Relaxed surfaces of GeS2 (I-42d)

Miller indices refer to the conventional cell with roughly a = 5.6 Å, c = 9.2 Å. A slab's termination, or an adsorbate's site, needn't be the most stable one. Unless it was free, the lattice is the bulk crystal's, which may come from another functional.

A (112) slab (10 Ge and 20 S atoms), relaxed in r2SCAN with the first 12 atoms held:
30
Lattice="6.0358 0 0 0 8.0358 0 0 0 28.7592" pbc="T T F"
S 3.266 2.098 12.814
S 0.249 7.947 12.814
S 0.131 4.107 12.947
S 3.148 5.938 12.947
Ge 4.048 4.018 13.63
Ge 1.03 6.027 13.63
S 3.61 3.929 15.813
S 0.592 6.115 15.813
S 3.492 0.089 15.945
S 0.474 1.92 15.945
Ge 1.373 0 16.628
Ge 4.391 2.009 16.628
S 5.678 4.051 6.886
S 2.666 5.969 7.217
Ge 3.336 3.622 7.352
Ge 0.75 5.47 8.012
S 3.028 3.92 9.68
S 5.73 6.262 9.731
S 2.801 0.102 9.928
S 5.802 1.919 9.943
Ge 0.706 0.037 10.638
Ge 3.667 2.05 10.63
S 3.888 5.9 18.357
S 4.045 2.166 18.827
S 0.987 7.898 18.844
S 0.896 4.053 19.141
Ge 4.734 4.213 19.477
Ge 1.963 5.999 19.469
S 3.752 4.291 21.537
S 2.781 6.105 21.568

A (110) slab (16 Ge and 32 S atoms), relaxed in r2SCAN:
48
Lattice="8.0358 0 0 0 9.0083 0 0 0 29.9715" pbc="T T F"
S 0.545 7.61 7.382
S 5.373 2.474 7.564
S 2.644 4.852 7.734
Ge 2.666 7.108 8.219
Ge 4.45 4.156 8.85
Ge 0.011 0.134 8.917
S 5.92 1.002 8.905
S 1.9 1.345 8.979
S 6.045 5.736 8.993
Ge 2.077 2.389 10.939
S 4.015 3.489 10.928
Ge 6.049 6.838 10.931
S 7.872 8.117 10.919
S 0.169 3.536 11.017
S 4.082 7.9 11.104
S 2.105 1.218 12.838
S 6.132 5.718 12.855
Ge 4.025 0.089 12.99
Ge 0.02 4.607 12.964
S 5.951 1.203 13.069
S 1.927 5.752 13.07
S 7.958 3.467 14.876
S 3.915 8.008 14.931
Ge 6.028 2.355 14.971
S 4.121 3.503 15.041
Ge 2.008 6.86 15
S 0.078 7.971 15.095
S 6.109 1.248 16.902
S 2.085 5.707 16.903
Ge 8.016 0.103 17.007
Ge 4.011 4.593 16.982
S 1.904 1.214 17.117
S 5.931 5.722 17.134
S 3.954 3.395 18.867
Ge 1.986 2.334 19.04
Ge 5.958 6.893 19.033
S 4.021 7.993 19.043
S 7.867 8.041 18.955
S 0.164 3.613 19.052
S 1.991 1.232 20.978
S 6.136 5.849 20.992
Ge 8.024 4.638 21.055
S 2.116 5.506 21.066
Ge 3.586 8.66 21.122
Ge 5.37 2.604 21.752
S 5.392 0.347 22.238
S 2.663 6.978 22.407
S 7.49 3.105 22.589

A (100) slab (10 Ge and 20 S atoms), relaxed in r2SCAN with the first 12 atoms held:
30
Lattice="5.6821 0 0 0 9.0083 0 0 0 27.98" pbc="T T F"
Ge 2.841 4.504 11.212
Ge 0 6.756 11.212
S 4.262 5.63 12.507
S 1.546 3.378 12.632
S 1.295 7.882 12.632
S 4.262 1.126 12.758
Ge 0 0 14.053
Ge 2.841 2.252 14.053
S 1.421 1.126 15.348
S 4.136 3.378 15.473
S 4.387 7.882 15.473
S 1.421 5.63 15.599
S 1.353 0.116 6.586
S 1.443 2.186 6.606
S 4.236 1.114 7.318
Ge 0.101 0.157 8.508
Ge 2.714 2.109 8.512
S 4.028 3.535 9.606
S 4.492 7.719 9.605
S 1.42 5.629 9.937
S 1.405 1.133 10.009
Ge 2.801 4.458 16.908
Ge 5.663 6.729 16.877
S 4.237 5.625 18.186
S 1.598 3.316 18.342
S 1.317 7.815 18.35
S 3.989 0.876 18.535
Ge 0.238 0.458 19.274
Ge 3.09 2.581 20.018
S 1.251 1.288 20.958

A (101) slab (12 Ge and 24 S atoms), relaxed in r2SCAN:
36
Lattice="5.6821 0 0 0 10.6506 0 0 0 28.3178" pbc="T T F"
S 0.511 6.378 7.062
S 4.284 9.196 8.122
S 1.356 4.769 8.163
Ge 5.54 7.522 8.837
S 1.715 0.639 9.182
Ge 2.602 2.682 9.495
Ge 2.876 9.533 9.826
Ge 5.655 4.425 9.945
S 4.205 6.07 9.901
S 4.725 2.384 10.069
S 1.432 7.924 10.382
S 4.196 9.7 11.617
S 1.367 4.458 11.736
S 1.552 0.918 13.006
S 4.404 6.28 13.208
Ge 2.949 9.889 13.451
Ge 0.133 4.604 13.61
S 4.517 2.877 14.159
S 1.665 8.203 14.159
Ge 0.133 1.15 14.708
Ge 2.949 6.517 14.866
S 4.404 10.126 15.11
S 1.552 4.837 15.312
S 1.367 1.297 16.582
S 4.196 6.705 16.701
S 1.432 8.482 17.935
S 4.725 3.371 18.249
Ge 5.655 1.33 18.373
S 4.205 10.335 18.417
Ge 2.876 6.872 18.492
Ge 2.602 3.073 18.823
S 1.715 5.116 19.135
Ge 5.54 8.883 19.481
S 1.356 0.986 20.155
S 4.284 7.209 20.196
S 0.511 10.027 21.255
